Relaxed structures from a DFT study of a free-standing (011) film of 5 cation layers cut from antipolar orthorhombic (Pbca) Hf0.5Zr0.5O2; indexed on a 10.0 × 5.2 × 5.1 Å cell, Hf and Zr in alternate planes, bare

They can include metastable forms, forms that only their symmetry keeps from distorting, and reference structures, such as a clean host or a free molecule. Many lattices were held, and may come from another functional. Learned potentials proposed many of the starting structures, and made any amorphous part.

A film (10 Hf, 40 O and 10 Zr atoms), relaxed in r2SCAN+rVV10:
60
Lattice="7.2856 0 0 0 10.0227 0 0 0 22.6" pbc="T T F"
O 1.247 0.778 6.983
O 1.359 5.878 7.051
O 6.109 3.116 7.574
O 4.851 0.48 7.65
O 4.97 5.413 7.681
O 5.922 7.918 7.744
Zr 2.888 1.305 7.91
Hf 6.756 1.353 7.937
Zr 3.138 6.245 7.857
Hf 6.884 6.217 7.945
O 3.12 3.258 8.147
O 3.036 8.124 8.455
O 1.031 1.942 9.246
Zr 4.97 3.81 9.219
Zr 5.02 8.917 9.231
O 6.987 4.761 9.479
O 0.588 7.084 9.513
O 7.012 9.759 9.465
O 3.233 0.244 9.641
O 3.127 5.349 9.609
O 5.679 1.991 9.788
Hf 1.65 3.744 9.893
Hf 1.587 8.822 9.874
O 5.128 7.095 10.331
O 3.285 2.943 10.724
Zr 6.967 1.177 11.194
Zr 6.803 6.168 11.187
O 2.656 7.959 11.285
O 5.207 9.778 11.334
O 5.177 4.752 11.395
O 1.566 0.199 11.459
O 1.592 5.156 11.471
Hf 3.557 1.133 11.557
O 0.612 2.949 11.633
Hf 3.502 6.14 11.641
O 7.203 8.024 11.986
O 5.313 2.044 12.405
Zr 1.537 3.937 13.221
O 6.897 5.268 13.192
O 4.652 7.115 13.156
Zr 1.613 8.632 13.191
Hf 5.556 8.897 13.231
O 3.498 9.809 13.207
O 7.184 0.346 13.257
O 2.664 2.178 13.34
O 2.039 6.67 13.278
Hf 5.341 3.729 13.402
O 3.528 4.713 13.435
O 7.215 3.124 14.319
O 7.163 8.079 14.509
Zr 3.388 0.998 14.873
Hf 7.102 6.188 14.937
Zr 3.335 6.439 14.885
Hf 6.873 1.268 14.965
O 5.28 9.955 15.047
O 4.844 2.457 15.06
O 2.742 8.297 15.089
O 1.582 5.341 15.418
O 5.261 5.771 15.516
O 1.46 0.977 15.617

A film (10 Hf, 40 O and 10 Zr atoms), relaxed in r2SCAN+rVV10:
60
Lattice="7.2856 0 0 0 10.0227 0 0 0 23.1" pbc="T T F"
O 1.106 1.825 6.992
O 1.607 5.932 7.519
O 5.023 0.413 7.93
O 5.528 7.525 8.005
Zr 2.741 1.271 8.076
O 5.233 4.97 8.061
Zr 3.542 6.264 8.122
O 1.33 9.665 8.133
Hf 7.023 1.016 8.23
Hf 7.017 6.159 8.276
O 3.266 3.124 8.624
O 3.137 7.976 8.97
O 1.143 1.879 9.514
Zr 4.918 8.93 9.599
O 7.111 4.694 9.738
Zr 4.959 3.836 9.831
O 0.465 7.175 9.824
O 5.888 2.096 9.853
O 3.27 5.329 9.872
O 6.876 9.733 9.918
O 3.305 0.288 9.953
Hf 1.56 8.913 10.031
Hf 1.729 3.731 10.098
O 5.132 7.082 10.658
O 3.277 2.982 11.181
Zr 6.858 6.211 11.522
Zr 6.835 1.155 11.551
O 2.531 7.959 11.632
O 1.495 0.228 11.714
O 5.278 4.765 11.725
O 1.642 5.24 11.691
O 0.59 2.943 11.803
O 5.114 9.805 11.756
Hf 3.541 6.224 11.864
Hf 3.51 1.097 11.957
O 7.113 7.992 12.412
O 5.28 2.127 12.754
Zr 1.567 3.848 13.294
O 4.705 7.034 13.326
Zr 1.444 8.759 13.34
O 7.149 5.256 13.456
O 7.178 0.312 13.591
O 2.523 2.084 13.626
O 3.467 4.779 13.59
O 3.412 9.791 13.707
Hf 5.408 3.92 13.833
O 1.969 6.941 14.001
Hf 5.383 8.82 13.965
O 0.009 3.105 14.633
O 7.145 8.206 15.021
Zr 3.476 1.251 15.246
Hf 0.207 6.267 15.192
Zr 3.625 6.302 15.224
Hf 7.156 1.264 15.291
O 4.486 2.923 15.353
O 5.573 5.454 15.449
O 5.371 0.383 15.517
O 4.239 8.071 15.572
O 1.64 0.885 16.066
O 1.82 5.601 16.108

A film (10 Hf, 40 O and 10 Zr atoms), relaxed in r2SCAN+rVV10:
60
Lattice="7.2856 0 0 0 10.0227 0 0 0 22.9" pbc="T T F"
O 1.101 1.879 6.994
O 1.571 5.886 7.466
O 5.018 0.417 7.85
Zr 2.751 1.271 8.032
O 5.198 4.962 8.038
O 5.559 7.517 7.993
Zr 3.478 6.212 8.101
O 1.365 9.689 8.08
Hf 7.016 1.016 8.178
Hf 7 6.122 8.248
O 3.214 3.143 8.592
O 3.14 7.965 8.88
Zr 4.93 8.898 9.515
O 1.103 1.849 9.557
O 5.894 2.105 9.749
O 7.077 4.685 9.742
Zr 4.921 3.821 9.802
O 0.488 7.133 9.784
O 6.894 9.701 9.82
O 3.318 0.282 9.872
O 3.22 5.352 9.877
Hf 1.568 8.884 9.986
Hf 1.701 3.718 10.125
O 5.139 7.103 10.697
O 3.313 2.979 11.108
Zr 6.955 1.184 11.423
Zr 6.839 6.196 11.481
O 2.621 7.979 11.529
O 5.172 9.82 11.612
O 1.533 0.189 11.682
O 5.204 4.774 11.693
O 1.616 5.155 11.704
Hf 3.495 1.095 11.828
O 0.65 2.931 11.87
Hf 3.486 6.211 11.914
O 7.158 8.012 12.308
O 5.322 2.114 12.539
Zr 1.551 3.919 13.45
Zr 1.604 8.624 13.422
O 7.163 0.369 13.503
O 6.911 5.257 13.474
O 2.024 6.666 13.548
O 4.629 7.125 13.46
Hf 5.55 8.896 13.505
O 3.485 9.804 13.468
O 2.652 2.147 13.633
Hf 5.342 3.715 13.688
O 3.528 4.706 13.727
O 7.232 3.101 14.565
O 7.168 8.1 14.793
Zr 3.369 0.947 15.153
Hf 6.878 1.251 15.232
Hf 7.105 6.207 15.215
Zr 3.33 6.456 15.171
O 4.865 2.414 15.283
O 2.745 8.33 15.344
O 5.278 9.936 15.319
O 1.582 5.411 15.752
O 5.261 5.792 15.803
O 1.456 0.96 15.906

A film (10 Hf, 40 O and 10 Zr atoms), relaxed in r2SCAN+rVV10:
60
Lattice="7.2856 0 0 0 10.0227 0 0 0 22.7" pbc="T T F"
O 1.232 0.365 7.042
O 1.682 6.203 6.995
O 6.153 2.854 7.207
O 5.261 5.361 7.273
Hf 7.059 6.375 7.724
Zr 3.568 6.511 7.706
O 4.827 0.377 7.767
O 5.578 7.781 7.759
Zr 2.842 1.139 7.911
Hf 6.824 1.163 7.925
O 3.303 3.099 8.117
Zr 5.227 3.766 8.682
O 3.04 8.184 8.671
O 1.131 2.085 8.875
O 7.154 4.83 9.14
O 3.451 5.323 9.313
O 0.53 7.226 9.343
Zr 4.89 9.005 9.417
Hf 1.832 3.827 9.588
O 6.97 9.819 9.58
O 5.785 2.091 9.667
O 3.083 0.344 9.759
Hf 1.528 8.824 10.062
O 5.209 7.151 10.334
O 2.951 2.968 10.982
Zr 6.961 6.152 11.006
O 1.74 5.343 11.162
Zr 6.722 1.212 11.298
O 0.421 3.061 11.3
O 5.048 9.886 11.349
O 5.361 4.851 11.37
O 2.739 8.032 11.411
Hf 3.704 6.214 11.456
O 1.421 0.331 11.632
Hf 3.457 1.136 11.744
O 0.197 8.006 11.766
O 5.19 2.163 12.395
Zr 1.617 3.798 12.708
O 0.001 5.331 13
O 4.639 7.1 13.083
O 3.498 4.784 13.166
Zr 1.292 8.828 13.2
Hf 5.521 3.983 13.313
O 6.874 0.253 13.449
O 2.616 2.18 13.416
O 3.324 9.818 13.597
O 1.959 7.052 13.87
O 0.048 3.101 14.016
Hf 5.173 8.751 14.098
O 7.059 8.061 14.67
Hf 0.253 6.122 14.815
Zr 3.579 6.13 14.863
Hf 6.789 1.469 15.016
O 4.871 2.724 14.98
O 5.605 5.342 14.994
Zr 3.35 1.336 15.057
O 5.148 0.302 15.519
O 4.217 7.828 15.56
O 1.379 1.128 15.705
O 1.846 5.299 15.674
